Relaxed surfaces of SiO2 (I-43m)

Miller indices refer to the conventional cell with roughly a = 8.8 Å. A slab's termination, or an adsorbate's site, needn't be the most stable one. Unless it was free, the lattice is the bulk crystal's, which may come from another functional.

A (110) slab (24 O and 12 Si atoms), relaxed in r2SCAN+rVV10:
36
Lattice="7.5425 0 0 -2.5142 7.1111 0 0 0 26.0368" pbc="T T F"
O -1.054 5.323 6.774
Si -1.21 5.996 8.122
O 0.131 0.14 8.24
Si 6.406 0.863 8.703
O 6.335 2.42 8.844
O 0.056 6.821 8.803
O 5.14 0.058 9.142
O -1.709 5.031 9.405
Si 3.659 0.03 9.887
Si -1.221 3.634 9.97
O 0.292 3.647 10.534
O 3.408 1.467 10.563
O 1.279 6.047 11.063
O 5.339 3.147 11.157
O 2.816 3.932 11.239
Si 3.828 2.704 11.5
Si 1.316 4.485 11.452
O 3.77 2.255 13.045
O 0.87 4.306 12.992
Si 1.274 4.511 14.537
Si 3.789 2.736 14.585
O 2.768 3.965 14.798
O 1.187 6.083 14.88
O 5.275 3.221 14.974
O 3.341 1.491 15.503
O 0.247 3.702 15.474
Si 3.833 0.06 16.067
Si -1.191 3.46 16.15
O 5.313 0.066 16.632
O -1.659 4.865 16.895
O 6.412 2.326 17.234
O 0.17 6.779 17.193
Si -1.322 6.327 17.333
O 0.088 0.17 17.797
Si 6.057 0.858 17.915
O 5.37 0.781 19.262

A (110) slab (24 O and 12 Si atoms), relaxed in r2SCAN+rVV10 with the first 13 atoms held:
36
Lattice="7.5425 0 0 -2.5142 7.1111 0 0 0 24.4972" pbc="T T F"
Si 3.771 0 9.939
Si -1.257 3.556 9.939
O 3.339 1.431 10.54
O 0.236 3.625 10.54
O 5.264 3.152 11.118
O 1.217 6.014 11.118
O 2.75 3.889 11.239
Si 3.771 2.667 11.479
Si 1.257 4.444 11.479
O 3.731 2.194 13.018
O 0.825 4.249 13.018
Si 3.771 2.667 14.558
Si 1.257 4.444 14.558
O 5.668 0.759 6.817
O -1.173 5.597 6.817
Si 6.223 0.875 8.31
Si -1.249 6.159 8.31
O 0.171 0.241 8.436
O 6.286 2.414 8.817
O 0.18 6.731 8.817
O 5.27 0.063 9.365
O -1.697 4.989 9.365
O 2.739 3.874 14.847
O 5.263 3.161 14.938
O 1.226 6.016 14.938
O 3.394 1.445 15.548
O 0.232 3.681 15.548
Si 6.323 3.339 16.119
Si 1.04 7.075 16.119
O 6.481 1.968 16.982
O -0.305 6.766 16.982
O 5.785 4.537 17.096
O 2.349 6.966 17.096
Si 6.053 0.667 17.838
Si -1.389 5.929 17.838
O 4.827 6.826 18.277

A (111) slab (60 O and 30 Si atoms), relaxed in r2SCAN+rVV10 with the first 36 atoms held:
90
Lattice="12.3168 0 0 6.1584 10.6666 0 0 0 26.2908" pbc="T T F"
O 3.68 0.07 11.888
O 8.637 0.07 11.888
O 1.9 3.152 11.888
O 10.416 3.152 11.888
O 4.379 7.445 11.888
O 7.938 7.445 11.888
O 6.158 0.694 12.477
O 3.68 4.986 12.477
O 8.637 4.986 12.477
Si 4.619 0.889 12.909
Si 7.698 0.889 12.909
O 4.258 2.458 12.87
O 8.059 2.458 12.87
Si 3.079 3.556 12.909
Si 9.238 3.556 12.909
O 6.158 5.75 12.87
Si 4.619 6.222 12.909
Si 7.698 6.222 12.909
O 4.379 0.334 14.402
O 7.938 0.334 14.402
O 2.478 3.625 14.402
O 9.839 3.625 14.402
O 4.258 6.708 14.402
O 8.059 6.708 14.402
O 12.317 4.249 14.992
O 9.839 8.542 14.992
O 14.795 8.542 14.992
Si 10.777 4.444 15.424
Si 13.856 4.444 15.424
O 10.416 6.014 15.384
O 14.217 6.014 15.384
Si 9.238 7.111 15.424
Si 15.396 7.111 15.424
O 12.317 9.305 15.384
Si 10.777 9.778 15.424
Si 13.856 9.778 15.424
O 3.721 0.387 6.949
O 9.642 5.663 7.451
O 10.165 8.364 7.491
O 14.795 8.704 7.466
O 12.262 9.809 7.614
O 12.171 4.443 7.678
O 14.391 5.98 7.67
Si 10.6 9.972 7.746
Si 13.609 4.75 8.22
Si 9.822 7.09 8.339
Si 10.752 4.959 8.399
Si 14.799 7.397 8.437
Si 13.547 9.373 8.394
O 11.081 6.349 9.2
O 10.274 3.752 9.315
O 14.26 3.885 9.339
O 16.097 7.022 9.301
O 8.574 7.262 9.331
O 13.529 7.953 9.313
O 14.116 10.557 9.331
O 10.426 10.088 9.423
O 9.987 1.321 10.02
O 2.507 1.416 9.966
O 6.146 7.839 9.98
O 16.363 9.435 10.245
O 12.339 2.399 10.253
Si 1.596 2.632 10.401
Si 10.755 2.652 10.395
Si 4.604 7.94 10.373
Si 7.683 8.047 10.411
O 8.001 9.62 10.425
Si 9.273 10.621 10.378
Si 15.334 10.658 10.376
O 1.765 0.976 16.312
O 16.955 9.769 16.497
O 10.553 3.69 16.887
O 14.111 3.722 16.868
O 8.598 7.217 16.87
O 16.094 7.236 16.875
O 14.315 10.306 16.9
O 10.33 10.367 16.867
Si 2.708 0.1 17.433
Si 1.665 2.201 17.39
Si 17.085 8.385 17.487
Si 15.802 10.335 17.52
Si 10.968 2.374 17.627
O 6.202 7.844 17.763
O 9.913 1.266 17.917
O 8.104 9.531 18.022
O 12.443 2.17 18.067
Si 7.838 7.874 18.205
O 2.721 1.489 18.404
O 16.161 9.213 18.645
O 8.192 7.24 19.542

A (321) slab (60 O and 30 Si atoms), relaxed in r2SCAN+rVV10 with the first 43 atoms held:
90
Lattice="7.5425 0 0 -2.5142 18.8142 0 0 0 27.6403" pbc="T T F"
Si 3.771 7.055 11.161
Si 1.257 11.759 11.161
O 5.264 7.632 11.342
O 3.339 1.328 11.515
O 3.731 14.468 11.47
O 0.236 8.268 11.734
O 2.75 12.021 11.706
O 3.731 18.2 12.188
Si 6.285 8.399 12.324
O 5.264 12.499 12.279
Si 3.771 13.103 12.324
O 5.853 9.948 12.424
O 0.236 11.764 12.406
O 3.339 6.195 12.452
O 3.731 3.617 12.733
Si 3.771 2.016 12.906
Si -1.257 11.423 12.906
O 5.264 1.57 13.315
Si 6.285 0.336 13.488
Si 3.771 5.04 13.488
O 0.236 0.913 13.67
O 6.246 7.748 13.797
O 3.339 13.422 13.843
O 5.264 5.302 14.033
O 2.75 1.549 14.061
O -1.297 11.481 14.516
O 0.236 5.78 14.607
Si 1.257 1.68 14.652
O 2.75 5.044 14.734
Si 6.285 6.383 14.652
O 0.825 3.229 14.751
O 3.339 18.29 14.78
O 3.731 15.712 15.061
Si 1.257 4.704 15.234
Si 3.771 14.111 15.234
O 5.264 13.665 15.643
Si -1.257 12.431 15.816
Si 3.771 17.134 15.816
O 0.236 13.008 15.998
O 1.217 1.029 16.125
O 5.853 6.703 16.171
O 2.75 13.644 16.389
O -2.278 17.397 16.361
O -0.12 14.417 8.004
O -1.256 16.901 8.531
Si -1.149 15.329 8.918
O 2.497 0.598 8.983
O 4.932 14.672 9.07
O 2.326 14.615 9.192
Si 0.8 14.162 9.357
Si -1.002 18.184 9.489
O 1.763 7.563 9.618
O 3.051 6.797 9.687
O 5.021 0.153 9.94
O 0.788 12.681 9.946
Si 3.652 15.073 9.975
O -2.412 18.778 9.993
O 3.633 16.655 10.112
Si 3.466 0.315 10.299
O -0.206 15.106 10.263
O 1.312 10.253 10.505
Si 3.756 18.17 10.575
O 0.058 17.8 10.703
Si 1.55 8.694 10.888
O 2.95 8.454 11.608
Si -1.037 18.342 16.582
O 1.25 4.819 16.814
Si 1.258 13.815 16.957
O 5.867 11.546 17.1
O 2.773 17.107 17.055
O 0.282 17.847 17.189
O 0.856 15.309 17.256
O 6.261 8.928 17.481
Si 6.222 7.272 17.626
O 3.115 8.748 18.003
O 0.101 6.801 18.118
Si 6.032 10.339 18.148
Si 1.454 16.75 18.058
Si 0.986 5.381 18.36
O 1.316 12.891 18.373
O 4.987 6.908 18.6
O 2.462 6.112 18.733
Si 3.452 7.3 18.878
O -0.155 10.713 19.037
Si 1.189 11.479 19.006
O 4.851 10.41 19.239
O 0.429 4.368 19.351
Si 3.469 9.581 19.361
O 2.39 10.789 19.716
O 3.461 8.259 20.292

A (100) slab (36 O and 18 Si atoms), relaxed in r2SCAN+rVV10 with the first 22 atoms held:
54
Lattice="8.7093 0 0 0 8.7093 0 0 0 26.7839" pbc="T T F"
O 3.096 0.409 11.215
O 0.409 3.096 11.215
O 8.301 5.613 11.215
O 5.613 8.301 11.215
Si 4.355 0 12.133
Si 0 4.355 12.133
O 4.763 1.258 13.052
O 7.451 3.946 13.052
O 1.258 4.763 13.052
O 3.946 7.451 13.052
O 3.096 3.096 13.902
O 5.613 5.613 13.902
Si 4.355 2.177 14.311
Si 2.177 4.355 14.311
Si 6.532 4.355 14.311
Si 4.355 6.532 14.311
O 5.613 3.096 14.719
O 3.096 5.613 14.719
O 3.946 1.258 15.569
O 1.258 3.946 15.569
O 7.451 4.763 15.569
O 4.763 7.451 15.569
O 4.051 1.342 6.617
O 7.368 4.658 6.617
Si 4.289 0.52 7.855
Si 8.189 4.421 7.855
O 5.666 0.363 8.66
O 8.346 3.043 8.66
O 0.295 5.538 8.688
O 3.171 8.415 8.688
O 1.208 1.19 9.598
O 7.519 7.501 9.598
Si 0.026 6.513 9.947
Si 2.196 8.684 9.947
Si 6.543 0.01 9.966
Si 8.699 2.166 9.966
O 1.368 7.342 10.28
O 7.4 1.31 10.39
Si 4.506 0.045 16.481
Si 8.664 4.203 16.481
O 5.866 0.365 17.244
O 8.344 2.843 17.244
O 0.265 5.515 17.452
O 3.194 8.445 17.452
Si 2.078 0.068 18.489
Si 8.641 6.631 18.489
O 1.38 1.436 18.685
O 7.273 7.329 18.685
Si 6.315 0.121 18.836
Si 8.588 2.394 18.836
O 1.251 7.458 18.912
O 7.528 1.181 19.103
O 0.048 3.648 19.717
O 5.061 8.661 19.717
